Relaxed surfaces of Li2TaBiO6 (R3)

Miller indices refer to the conventional cell with roughly a = 5.2 Å, c = 28.0 Å. A slab's termination, or an adsorbate's site, needn't be the most stable one. Unless it was free, the lattice is the bulk crystal's, which may come from another functional.

A (10-10) slab (22 Bi, 44 Li, 132 O and 22 Ta atoms), relaxed in r2SCAN+rVV10 with the first 93 atoms held:
220
Lattice="5.1923 0 0 0 27.9914 0 0 0 30.2821" pbc="T T F"
Ta 2.596 2.299 12.121
Li 2.596 6.424 12.121
O 1.031 8.049 12.088
Ta 2.596 9.358 12.121
O 0.703 12.59 12.093
Li 2.596 13.284 12.121
O 4.194 14.955 12.139
Bi 2.596 16.36 12.121
O 4.554 19.671 12.077
Li 2.596 20.274 12.121
Bi 2.596 23.304 12.121
Li 2.596 27.357 12.121
O 4.409 24.285 12.227
O 0.922 3.259 12.276
O 4.252 10.34 12.34
O 0.811 17.38 12.281
O 1.579 10.34 13.446
O 3.567 3.259 13.494
O 3.35 8.049 13.493
O 1.781 14.955 13.496
O 1.958 1.01 13.576
Li 0 1.613 13.62
Bi 0 4.643 13.62
Li 0 8.696 13.62
Ta 0 11.629 13.62
Li 0 15.754 13.62
O 3.627 17.38 13.587
Ta 0 18.688 13.62
O 3.299 21.92 13.592
Li 0 22.615 13.62
O 1.598 24.285 13.638
Bi 0 25.69 13.62
O 1.813 5.624 13.726
O 3.518 12.59 13.775
O 1.656 19.671 13.839
O 3.407 26.71 13.78
O 4.175 19.671 14.944
O 0.971 12.59 14.992
O 0.754 17.38 14.992
O 4.378 24.285 14.995
Ta 2.596 0.027 15.119
O 0.703 3.259 15.09
Li 2.596 3.954 15.119
O 4.194 5.624 15.137
Bi 2.596 7.03 15.119
O 4.554 10.34 15.075
Li 2.596 10.943 15.119
Bi 2.596 13.973 15.119
Li 2.596 18.027 15.119
Ta 2.596 20.96 15.119
Li 2.596 25.085 15.119
O 1.031 26.71 15.086
O 4.409 14.955 15.225
O 4.252 1.01 15.338
O 0.811 8.049 15.279
O 0.922 21.92 15.274
O 1.579 1.01 16.443
O 1.781 5.624 16.494
O 3.567 21.92 16.491
O 3.35 26.71 16.491
Ta 0 2.299 16.618
Li 0 6.424 16.618
O 3.627 8.049 16.585
Ta 0 9.358 16.618
O 3.299 12.59 16.589
Li 0 13.284 16.618
O 1.598 14.955 16.636
Bi 0 16.36 16.618
O 1.958 19.671 16.574
Li 0 20.274 16.618
Bi 0 23.304 16.618
Li 0 27.357 16.618
O 1.813 24.285 16.724
O 3.518 3.259 16.773
O 1.656 10.34 16.837
O 3.407 17.38 16.778
O 4.175 10.34 17.942
O 0.971 3.259 17.99
O 0.754 8.049 17.99
O 4.378 14.955 17.993
O 4.554 1.01 18.072
Li 2.596 1.613 18.117
Bi 2.596 4.643 18.117
Li 2.596 8.696 18.117
Ta 2.596 11.629 18.117
Li 2.596 15.754 18.117
O 1.031 17.38 18.083
Ta 2.596 18.688 18.117
O 0.703 21.92 18.088
Li 2.596 22.615 18.117
O 4.194 24.285 18.135
Bi 2.596 25.69 18.117
O 4.409 5.624 18.223
O 0.379 1.08 6.696
O 4.791 8.348 6.672
O 0.817 15.131 6.668
O 3.985 22.148 7.045
Li 0.081 6.501 7.32
O 1.762 5.675 7.422
Li 0.047 27.225 7.382
Li 0.027 13.444 7.486
O 3.986 25.668 7.531
O 3.454 3.234 7.619
O 1.598 24.386 7.614
O 1.729 10.455 7.702
O 3.527 12.653 7.658
Bi 5.064 16.434 7.748
O 3.386 17.507 7.655
Li 5.158 20.573 7.731
O 1.803 19.859 7.757
Ta 4.96 2.191 7.948
Bi 4.936 23.647 7.902
Ta 0.227 9.373 7.975
Li 2.408 21.688 8.147
Bi 2.55 4.734 8.929
Ta 2.672 11.781 8.932
O 1.039 3.105 8.983
O 4.099 10.237 8.992
O 4.293 15.026 9.029
O 4.285 0.902 9.15
O 4.409 5.699 9.119
O 0.927 8.042 9.103
O 1.08 17.351 9.084
Ta 2.539 18.84 9.072
O 0.654 22 9.104
Bi 2.599 25.567 9.132
O 1.012 26.925 9.145
O 0.99 12.751 9.153
Li 2.575 15.902 9.268
O 4.218 19.762 9.303
Li 2.502 1.773 9.367
Li 2.673 8.887 9.355
O 4.002 24.071 9.623
O 3.259 3.239 10.533
O 3.605 12.558 10.501
O 3.32 17.376 10.468
O 1.547 19.685 10.495
Li 0.005 3.956 10.645
O 1.587 5.552 10.638
O 1.949 10.291 10.582
Bi 5.17 13.951 10.608
Ta 5.192 21.02 10.635
O 1.653 24.469 10.645
O 3.699 26.654 10.564
Bi 0.023 6.944 10.659
Li 0 10.962 10.727
O 1.769 14.963 10.716
Li 5.168 18.07 10.669
Li 5.098 25.081 10.747
Ta 0.002 27.95 10.672
O 3.46 8 10.795
O 1.621 1.016 10.875
O 3.479 21.84 10.887
O 4.179 0.995 11.937
O 4.35 5.557 11.984
O 0.945 21.966 12.019
O 0.76 26.74 12.004
O 0.926 12.609 18.231
O 4.231 19.662 18.32
O 0.797 26.675 18.255
O 1.477 19.653 19.349
Li 5.159 3.932 19.449
Li 0.047 10.933 19.407
O 3.623 12.627 19.466
Li 0.023 18.037 19.491
Li 5.188 25.006 19.548
Ta 0.021 0.019 19.571
O 3.309 3.28 19.57
Bi 5.172 7.044 19.599
O 1.971 10.373 19.575
Bi 0.053 14.006 19.566
O 3.354 17.391 19.63
Ta 5.167 20.98 19.568
O 1.787 24.276 19.587
O 3.645 26.725 19.585
O 1.665 1.032 19.738
O 1.576 5.68 19.65
O 3.486 8.197 19.704
O 1.834 15.013 19.693
O 3.527 21.992 19.678
O 4.187 0.972 20.923
O 4.179 5.7 20.992
O 0.95 12.657 20.985
O 4.381 19.79 21.034
O 0.837 21.91 21.036
O 0.882 26.764 20.982
Ta 2.554 2.158 21.142
O 1.016 3.402 21.098
O 1.048 8 21.12
Li 2.671 13.516 21.116
O 4.247 24.405 21.149
Ta 2.668 9.214 21.228
O 4.278 14.857 21.19
Bi 2.624 16.29 21.241
Bi 2.56 23.132 21.168
O 4.143 10.559 21.338
O 0.908 17.558 21.273
Li 2.721 27.358 21.394
Li 2.435 6.44 21.535
Bi 5.07 4.503 22.343
Ta 0.285 11.485 22.267
Ta 5 18.631 22.299
O 1.817 1.078 22.421
O 3.458 8.055 22.395
Bi 0.075 25.581 22.422
Li 5.129 0.685 22.633
O 3.604 3.148 22.638
O 1.66 10.261 22.624
O 1.914 15.002 22.551
Li 4.959 21.505 22.577
O 3.209 22.062 22.736
Li 0.068 7.638 22.753
O 3.504 17.613 22.762
O 1.605 24.344 22.791
Li 0.131 14.406 22.882
O 4.087 26.977 23.133
O 1.043 5.849 23.169
Li 2.184 20.675 23.38
O 4.913 12.589 23.544
O 0.534 19.842 23.48
